Computed properties of MnFeCo4Ga2 (R3m)

MnFeCo4Ga2 was derived from MnFeCo4Ga2 (R-3m; itself a constructed crystal) by rearranging the Fe and Ga atoms into a pattern of space group R3m.

Method
r2SCAN: meta-GGA DFT (our DFT code), gave the structure
PBEsol: plane-wave DFT (our DFT code), relaxed for itself
MACE-MPA-0: machine-learned potential, relaxed for itself

Computing times, on virtual CPUs of a shared AMD EPYC server
Method | k-points | One run
r2SCAN (our DFT code) | 8×8×8 | 6.3 min on 2 CPUs
r2SCAN (VASP) | 8×8×8 | not given
PBEsol (our DFT code) | 8×8×8 | 3.5 min on 2 CPUs
r2SCAN+rVV10 (our DFT code) | 8×8×8 | 2.9 min on 2 CPUs
MACE-MPA-0 | n/a | under 1 s on 1 CPU
One run is the wall time to compute the 16-atom cell from scratch, at fixed geometry with those k-points, plus any analysis of its bands, orbitals and charges, which differs between methods.

r2SCAN tends to overstate a metal's moments. The formation energy's elemental references include antiferromagnetic fcc Mn. The spins were started parallel, and another order may lie lower.

Properties
Formation energy (eV/atom): r2SCAN gives −0.243, PBEsol gives −0.221, MACE-MPA-0 gives −0.209
Spin moment per atom (μB): r2SCAN gives 1.24, PBEsol gives 1.13
Volume per atom (Å³): r2SCAN gives 11.50, PBEsol gives 11.21, MACE-MPA-0 gives 11.87
Bulk modulus (GPa): MACE-MPA-0 gives 182

It has no band gap in r2SCAN, and the states at the Fermi level are mainly Co d.

Stability
At 0 K, MACE-MPA-0 finds no imaginary vibration in a supercell of 64 atoms. In r2SCAN another ordering, of space group R-3m, lies 20 meV/atom lower.

Structure
The crystal is trigonal, R3m (No. 160, hexagonal axes), with a = 4.014 Å, c = 39.583 Å. Its sites are Mn 3a (0, 0, 0.0008), 3a (0, 0, 0.4994); Fe 3a (0, 0, 0.7498), 3a (0, 0, 0.6254); Ga 3a (0, 0, 0.2509), 3a (0, 0, 0.1256), 3a (0, 0, 0.3747), 3a (0, 0, 0.8731); Co 3a (0, 0, 0.0636), 3a (0, 0, 0.5627), 3a (0, 0, 0.4369), 3a (0, 0, 0.9385), 3a (0, 0, 0.6872), 3a (0, 0, 0.1879), 3a (0, 0, 0.8114), 3a (0, 0, 0.3121).